Relaxed crystal structures

BaMg2IrH8 (P-3m1), relaxed in r2SCAN:
{"group": "P-3m1", "cell": {"a": 4.596, "c": 7.358}, "sites": [["Ba", "1a", 0, 0, 0], ["Mg", "2d", "1/3", "2/3", 0.3683], ["Ir", "1b", 0, 0, 0.5], ["H", "2d", "1/3", "2/3", 0.115], ["H", "6i", 0.1667, 0.8333, 0.6407]]}

BaCaMg4P4 (P-3m1), relaxed in r2SCAN:
{"group": "P-3m1", "cell": {"a": 4.298, "c": 14.559}, "sites": [["Ba", "1a", 0, 0, 0], ["Ca", "1b", 0, 0, 0.5], ["Mg", "2d", "1/3", "2/3", 0.3276], ["Mg", "2d", "1/3", "2/3", 0.8009], ["P", "2d", "1/3", "2/3", 0.1465], ["P", "2d", "1/3", "2/3", 0.6198]]}

BaMg5P4 (P-3m1), relaxed in r2SCAN:
{"group": "P-3m1", "cell": {"a": 4.255, "c": 14.152}, "sites": [["Ba", "1a", 0, 0, 0], ["Mg", "1b", 0, 0, 0.5], ["Mg", "2d", "1/3", "2/3", 0.3392], ["Mg", "2d", "1/3", "2/3", 0.7942], ["P", "2d", "1/3", "2/3", 0.1518], ["P", "2d", "1/3", "2/3", 0.6074]]}

BaMg4CdP4 (P-3m1), relaxed in r2SCAN:
{"group": "P-3m1", "cell": {"a": 4.283, "c": 14.212}, "sites": [["Ba", "1a", 0, 0, 0], ["Cd", "1b", 0, 0, 0.5], ["Mg", "2d", "1/3", "2/3", 0.3379], ["Mg", "2d", "1/3", "2/3", 0.7961], ["P", "2d", "1/3", "2/3", 0.1506], ["P", "2d", "1/3", "2/3", 0.6114]]}

BaYbMg4P4 (P-3m1), relaxed in r2SCAN:
{"group": "P-3m1", "cell": {"a": 4.282, "c": 14.439}, "sites": [["Ba", "1a", 0, 0, 0], ["Yb", "1b", 0, 0, 0.5], ["Mg", "2d", "1/3", "2/3", 0.3299], ["Mg", "2d", "1/3", "2/3", 0.7996], ["P", "2d", "1/3", "2/3", 0.1486], ["P", "2d", "1/3", "2/3", 0.6153]]}

BaMgZnP2 (P-3m1), relaxed in r2SCAN:
{"group": "P-3m1", "cell": {"a": 4.254, "c": 15.048}, "sites": [["Ba", "1a", 0, 0, 0], ["Ba", "1b", 0, 0, 0.5], ["Mg", "2d", "1/3", "2/3", 0.3077], ["Zn", "2d", "1/3", "2/3", 0.8119], ["P", "2d", "1/3", "2/3", 0.1389], ["P", "2d", "1/3", "2/3", 0.6425]]}

BaMgZn4P4 (P-3m1), relaxed in r2SCAN:
{"group": "P-3m1", "cell": {"a": 4.028, "c": 13.937}, "sites": [["Ba", "1a", 0, 0, 0], ["Mg", "1b", 0, 0, 0.5], ["Zn", "2d", "1/3", "2/3", 0.3344], ["Zn", "2d", "1/3", "2/3", 0.794], ["P", "2d", "1/3", "2/3", 0.1558], ["P", "2d", "1/3", "2/3", 0.6126]]}

BaMg2In2N4 (P-3m1), relaxed in r2SCAN:
{"group": "P-3m1", "cell": {"a": 3.601, "c": 12.344}, "sites": [["Ba", "1a", 0, 0, 0], ["Mg", "2d", "1/3", "2/3", 0.425], ["In", "2d", "1/3", "2/3", 0.7694], ["N", "2d", "1/3", "2/3", 0.1516], ["N", "2d", "1/3", "2/3", 0.6007]]}

Ba4Mg2O3N2 (P-3m1), relaxed in r2SCAN:
{"group": "P-3m1", "cell": {"a": 3.814, "c": 16.396}, "sites": [["O", "1a", 0, 0, 0], ["Ba", "2d", "1/3", "2/3", 0.0999], ["O", "2d", "1/3", "2/3", 0.8003], ["Ba", "2c", 0, 0, 0.2992], ["N", "2d", "1/3", "2/3", 0.417], ["Mg", "2d", "1/3", "2/3", 0.5483]]}

Ba2Ce2Mg2N5 (P-3m1), relaxed in r2SCAN:
{"group": "P-3m1", "cell": {"a": 3.66, "c": 16.027}, "sites": [["N", "1a", 0, 0, 0], ["Ce", "2d", "1/3", "2/3", 0.0928], ["N", "2d", "1/3", "2/3", 0.8362], ["Ba", "2c", 0, 0, 0.2911], ["N", "2d", "1/3", "2/3", 0.414], ["Mg", "2d", "1/3", "2/3", 0.5515]]}

Ba2Ce2Mg2N5 (P-3m1), relaxed in PBEsol:
{"group": "P-3m1", "cell": {"a": 3.628, "c": 15.853}, "sites": [["N", "1a", 0, 0, 0], ["Ce", "2d", "1/3", "2/3", 0.0918], ["N", "2d", "1/3", "2/3", 0.8398], ["Ba", "2c", 0, 0, 0.2901], ["N", "2d", "1/3", "2/3", 0.4122], ["Mg", "2d", "1/3", "2/3", 0.5529]]}
